Relaxed crystal structures

Si (Fd-3m), relaxed in r2SCAN:
{"group": "Fd-3m", "origin": 1, "cell": {"a": 5.445}, "sites": [["Si", "8a", 0, 0, 0]]}
